Relaxed structures: amorphous Fe56B24Y20

A learned potential made each cell by melting and quenching, and DFT then relaxed it at 0 K.

A cell of the glass, with its volume free (24 B, 56 Fe and 20 Y atoms), relaxed in r2SCAN:
100
Lattice="11.2292 0 0 0 11.2292 0 0 0 11.2292" pbc="T T T"
Y 7.999 6.142 0.273
Y 4.265 7.024 0.315
Y 7.354 9.451 0.46
Y 8.105 2.263 0.888
Fe 9.975 11.02 0.911
Fe 5.761 0.44 1.035
B 0.193 8.974 0.961
B 10.352 5.149 1.105
Fe 2.311 8.999 1.064
B 10.458 3.48 1.209
Y 3.088 1.247 1.476
Fe 0.357 1.681 1.479
Fe 11.065 6.967 1.566
Fe 4.483 9.725 1.849
Fe 3.602 4.28 2.12
Fe 0.834 10.58 2.061
Fe 5.382 2.486 2.436
Fe 9.883 9.17 2.474
B 0.742 8.582 2.618
B 6.377 10.342 2.717
Fe 8.435 0.075 2.827
B 6.541 0.839 2.862
B 10.471 0.139 3.036
Fe 9.998 2.341 3.034
Fe 9.262 4.908 2.958
Fe 5.976 8.167 3.019
Y 0.865 4.331 3.073
Y 6.057 5.242 3.142
B 7.769 9.308 3.186
Fe 8.614 7.27 3.287
Y 2.815 7.089 3.383
Fe 2.647 9.967 3.374
Fe 4.695 0.392 3.785
Fe 1.179 0.899 3.781
Fe 11.008 7.123 4.009
Fe 4.043 3.11 4.212
Y 7.499 2.517 4.51
Fe 0.454 9.613 4.585
Fe 4.597 9.274 4.707
Fe 9.194 9.87 4.682
Fe 6.839 10.816 4.746
Fe 10.277 0.993 4.895
Fe 7.228 8.321 5.073
Fe 7.872 5.92 5.243
B 1.01 5.763 5.341
B 2.463 9.086 5.34
Fe 5.28 6.884 5.383
Fe 2.794 11.085 5.532
B 0.818 0.264 5.846
Y 1.737 2.773 5.79
Fe 5.432 4.215 5.872
Fe 3.247 5.601 5.867
B 3.486 7.762 5.851
Fe 4.607 1.404 6.018
Y 10.099 4.263 5.995
Fe 1.493 7.516 6.225
B 8.967 0.221 6.273
B 10.437 10.514 6.305
B 8.903 1.9 6.782
B 5.964 2.525 6.756
B 6.764 5.426 6.84
Y 9.941 7.735 6.755
Fe 5.402 10.278 6.842
Fe 7.077 0.843 6.866
Fe 7.928 9.73 6.894
B 5.087 5.794 7.134
Fe 10.836 1.232 7.151
Fe 0.964 9.803 7.163
Fe 6.681 7.531 7.306
Fe 3.26 9.302 7.281
B 3.787 0.11 7.407
Fe 7.544 3.491 7.355
Fe 1.293 5.47 7.444
Fe 1.975 0.792 7.878
Fe 3.769 7.009 7.918
Y 3.7 3.748 8.115
Fe 8.346 5.759 8.219
B 5.002 8.631 8.24
Fe 0.832 3.348 8.38
Fe 9.619 2.8 8.57
Fe 6.587 9.827 8.82
Fe 6.087 5.191 8.854
B 0.254 1.544 8.97
Fe 10.529 5.05 9.042
Y 9.27 11.017 8.998
Fe 8.255 8.175 9.138
Y 5.87 1.405 9.2
B 9.714 6.846 9.549
Y 1.091 7.606 9.457
Fe 6.054 7.471 9.555
Fe 7.92 3.862 9.735
Fe 2.133 2.01 9.949
Y 3.971 10.161 10.046
Y 0.903 10.765 10.397
Fe 10.711 2.263 10.659
B 9.835 4.21 10.928
B 10.521 6.098 10.893
Fe 9.958 8.427 10.896
Y 1.438 4.535 11.039
Y 5.104 3.763 11.199

A cell of the glass, with its volume free (24 B, 56 Fe and 20 Y atoms), relaxed in r2SCAN:
100
Lattice="11.2531 0 0 0 11.2531 0 0 0 11.2531" pbc="T T T"
Fe 7.803 6.24 0.009
Y 2.42 7.143 0.172
Fe 11.042 8.536 0.213
Y 10.174 0.03 0.253
B 5.872 2.547 0.43
B 10 6.479 0.369
B 4.16 2.664 0.517
Fe 6.07 8.184 0.533
B 1.445 9.777 0.54
Fe 5.2 5.942 0.722
Fe 0.699 2.321 0.889
B 5.121 4.028 0.977
Fe 0.087 4.823 1.012
Y 6.579 0.164 1.264
Fe 7.2 3.913 1.411
Fe 9.505 2.676 1.614
Fe 3.076 1.314 1.672
B 1.05 8.768 1.823
Y 2.646 4.353 1.935
Fe 9.211 5.21 1.885
Fe 0.007 6.926 2.038
Y 8.848 8.464 2.038
Fe 7.038 6.421 2.2
Fe 1.12 11.15 2.241
Fe 5.083 2.54 2.391
B 10.915 1.393 2.509
Fe 4.637 7.318 2.528
Y 3.48 9.794 2.479
Fe 6.19 9.033 2.786
B 1.536 1.984 2.99
B 0.183 5.203 3.055
B 3.293 2.356 3.385
Fe 11.093 3.296 3.41
Fe 0.047 9.328 3.469
Fe 9.66 11.169 3.482
Fe 4.99 0.694 3.683
Y 5.411 5.051 3.84
Y 7.535 2.394 3.887
Y 1.98 7.056 4.082
Fe 7.006 7.479 4.327
Fe 0.331 0.903 4.434
Fe 2.686 0.711 4.474
Fe 1.976 3.504 4.522
Y 9.339 5.671 4.635
B 1.448 10.249 4.614
Fe 4.759 8.069 4.866
Fe 4.408 2.669 5.043
Fe 9.7 8.667 5.041
Y 7.045 10.306 5.296
B 10.901 10.365 5.271
B 4.531 0.526 5.657
B 7.013 6.028 5.775
Fe 3.301 9.969 5.82
Fe 0.72 8.586 6.031
Fe 3.817 5.216 6.241
Fe 1.108 2.24 6.278
Fe 6.486 4.107 6.296
Y 9.605 1.841 6.418
B 2.813 3.451 6.369
Fe 8.019 7.76 6.351
Fe 5.991 1.72 6.642
B 10.14 7.292 6.637
Fe 1.159 11.062 6.604
Fe 3.058 7.661 6.664
B 5.02 8.824 6.812
Fe 3.257 1.45 6.902
Y 0.774 5.224 6.976
Fe 5.556 6.815 7.01
B 4.454 3.223 7.055
Fe 5.059 10.762 7.355
B 1.906 9.333 7.62
Y 10.119 9.675 7.88
Fe 6.707 8.743 8.122
Y 8.21 5.858 8.16
Fe 7.387 3.014 8.348
Fe 5.363 4.561 8.301
B 10.628 7.151 8.265
Fe 2.843 3.765 8.385
Fe 2.796 11.014 8.394
Fe 3.599 6.184 8.481
Fe 1.558 7.521 8.547
Y 7.534 0.23 8.773
Y 0.84 1.65 9.024
B 1.94 5.536 9.329
Y 4.684 1.752 9.442
B 11.217 8.135 9.544
Y 4.304 9.083 9.51
Fe 5.634 6.51 9.735
Fe 1.308 9.681 9.739
B 7.18 7.748 9.911
Fe 0.058 6.092 9.976
Fe 9.318 7.679 10.064
Y 9.62 3.847 10.315
Fe 1.364 4.022 10.445
Fe 6.504 4.246 10.383
Fe 3.879 4.529 10.422
Fe 7.867 9.467 10.615
Fe 7.657 2.123 10.866
Fe 2.204 0.246 11.051
B 2.601 2.485 11.108

A cell of the glass, with its volume free (24 B, 56 Fe and 20 Y atoms), relaxed in r2SCAN:
100
Lattice="11.1831 0 0 0 11.1831 0 0 0 11.1831" pbc="T T T"
Y 9.974 1.554 0.113
Fe 0.098 7.103 0.055
B 0.191 10.505 0.157
Fe 1.685 0.813 0.272
B 7.678 8.842 0.331
Fe 2.5 6.938 0.406
Fe 6.511 7.158 0.717
Y 8.975 5.161 0.768
B 4.546 7.907 0.814
Fe 9.645 9.487 0.85
B 0.533 8.9 0.899
Fe 3.721 1.64 1.078
Fe 4.832 3.799 1.125
Fe 3.586 9.843 1.149
B 5.201 11.162 1.247
B 6.278 5.272 1.286
B 8.407 7.702 1.344
Fe 7.528 10.791 1.327
B 3.256 5.228 1.668
Fe 7.132 3.5 1.801
Fe 1.002 10.551 2.077
Fe 8.132 1.519 2.304
Fe 1.29 1.995 2.28
Fe 5.726 1.534 2.504
Fe 4.767 6.277 2.471
Fe 9.945 11.162 2.644
Y 0.883 4.995 2.658
Y 6.01 9.023 2.788
Fe 3.311 3.329 2.866
Y 2.478 8.043 2.93
Y 10.207 8.216 3.125
Fe 5.612 4.182 3.489
Y 7.58 6.111 3.549
B 0.477 0.773 3.742
Y 3.252 0.13 3.795
B 7.075 2.594 3.77
Y 9.762 2.737 4.1
Fe 0.926 10.036 4.436
Fe 10.242 5.697 4.479
B 10.314 0.116 4.666
Fe 1.787 2.635 4.696
Y 7.638 11.111 4.651
Fe 4.962 7.579 4.938
B 7.291 3.749 4.956
Y 3.163 5.431 5.229
Fe 0.881 7.015 5.302
Y 4.913 2.194 5.509
B 9.15 6.786 5.713
Fe 2.685 8.711 5.705
Fe 0.326 4.322 5.841
Fe 0.558 0.996 5.851
Fe 7.471 8.03 5.905
Fe 5.573 9.501 6.181
B 1.864 10.619 6.152
Fe 8.957 4.633 6.297
Y 10.565 9.103 6.404
B 2.577 1.031 6.47
Fe 7.729 2.442 6.535
Fe 9.481 0.481 6.647
Y 6.32 5.451 6.59
B 10.554 6.136 6.625
B 2.098 7.16 7.013
Fe 3.649 10.536 6.993
B 1.072 5.796 7.134
Fe 10.253 2.622 7.156
Fe 6.327 0.568 7.355
Fe 4.175 7.629 7.4
Fe 7.835 9.779 7.475
Y 2.358 3.368 7.728
Fe 8.921 6.936 7.72
Fe 5.773 2.978 8.15
Fe 2.012 8.885 8.158
Fe 4.024 1.169 8.357
Fe 0.079 7.321 8.363
Fe 8.041 3.67 8.534
B 9.633 10.456 8.45
Y 0.904 0.493 8.633
Fe 8.444 1.124 8.586
B 9.247 8.716 8.648
Fe 5.196 9.993 8.692
Fe 4.544 5.286 8.764
Fe 2.348 6.226 8.92
Y 10.565 4.794 8.972
B 3.191 10.228 8.982
B 6.957 10.837 9.044
Y 6.615 7.573 9.128
Fe 10.921 9.246 9.732
B 1.51 7.83 9.874
Fe 4.345 3.242 10.024
Fe 3.825 8.297 9.977
B 2.936 1.766 10.102
Fe 8.405 10.158 10.086
Fe 6.424 4.628 10.328
Fe 9.145 7.604 10.402
Fe 3.982 0.017 10.516
Y 6.51 1.599 10.717
Fe 1.947 9.639 10.686
Y 1.89 3.908 11.121
Fe 4.499 5.883 11.098
Fe 5.799 9.602 11.102

A cell of the glass, with its volume free (24 B, 56 Fe and 20 Y atoms), relaxed in r2SCAN:
100
Lattice="11.2216 0 0 0 11.2216 0 0 0 11.2216" pbc="T T T"
Y 7.814 7.965 0.013
Fe 0.34 0.637 0.232
Fe 9.28 1.612 0.318
Y 5.745 5.268 0.481
Fe 5.901 10.475 0.702
B 3.555 7.869 0.849
Fe 9.687 10.544 1.356
Fe 5.443 8.264 1.547
Fe 8.195 3.315 1.653
Y 11.016 3.503 1.704
Fe 1.979 1.794 1.84
Y 0.975 8.159 1.761
Fe 7.347 0.729 1.916
Fe 4.556 1.207 1.866
Fe 8.371 5.754 1.951
Y 2.908 10.394 1.953
Fe 5.897 2.959 2.121
Fe 3.769 6.137 2.307
Fe 10.579 6.135 2.272
B 9.258 1.533 2.419
Fe 3.448 3.667 2.425
Fe 9.469 8.314 2.428
Fe 7.359 9.539 2.496
B 3.672 8.061 2.599
Fe 0.083 0.757 2.703
B 5.629 10.845 2.761
Fe 1.708 5.397 2.884
B 7.017 4.464 2.973
B 5.235 4.615 3.2
B 3.164 1.537 3.444
B 5.951 1.251 3.457
Fe 11.136 9.777 3.716
Fe 7.638 2.3 3.814
Fe 4.989 9.136 3.814
Fe 9.149 11.087 3.798
Y 6.512 6.847 3.911
B 9.239 6.752 3.923
Fe 8.908 4.595 4.033
B 10.668 7.715 4.145
Fe 10.013 2.261 4.343
Fe 4.693 2.764 4.321
Fe 4.397 0.306 4.41
Fe 8.635 8.828 4.55
Fe 6.835 10.877 4.506
Fe 11.014 5.635 4.63
Fe 1.882 11.131 4.628
B 11.112 0.515 4.748
Y 1.575 3.233 4.728
Fe 3.911 5.297 4.683
Y 2.218 7.768 4.794
Fe 6.56 4.114 5.076
B 8.367 1.115 5.246
B 3.656 9.838 5.162
B 8.442 2.868 5.674
B 5.271 10.138 5.789
B 8.337 10.853 6.075
Fe 4.761 8.205 6.237
Fe 3.247 1.565 6.259
Fe 10.353 3.656 6.316
Fe 7.099 9.277 6.383
Y 10.604 9.441 6.44
Fe 0.726 1.26 6.493
Fe 4.32 3.85 6.522
Fe 5.582 5.862 6.52
Y 8.649 6.105 6.531
Y 6.277 1.411 6.673
B 3.627 6.414 6.811
Fe 9.559 1.28 6.853
B 6.449 4.149 7.142
Y 1.049 5.739 7.346
B 6.452 7.533 7.393
Y 2.645 10.17 7.422
Fe 8.261 3.448 7.698
Fe 2.591 3.272 7.968
B 4.898 7.128 8.101
B 1.915 1.292 8.197
Fe 8.672 10.554 8.322
Fe 2.875 7.607 8.417
Fe 8.195 8.226 8.371
Fe 11.179 0.219 8.507
Fe 3.94 1.334 8.644
Fe 5.264 3.415 8.685
Fe 3.852 5.306 8.73
Fe 6.448 5.512 8.772
Y 5.707 9.842 8.886
Fe 8.845 1.593 9.096
Y 0.068 2.792 9.196
B 6.365 7.45 9.172
Y 10.926 8.902 9.835
Fe 1.919 0.042 9.858
B 9.899 0.115 10.147
Fe 4.572 7.374 10.208
Y 8.916 4.776 10.268
Fe 2.609 8.966 10.372
Y 6.486 1.888 10.591
Fe 4.045 0.052 10.749
Y 3.215 2.823 10.847
Fe 8.061 10.733 10.825
Y 1.968 5.969 10.907
B 4.417 9.208 11.209
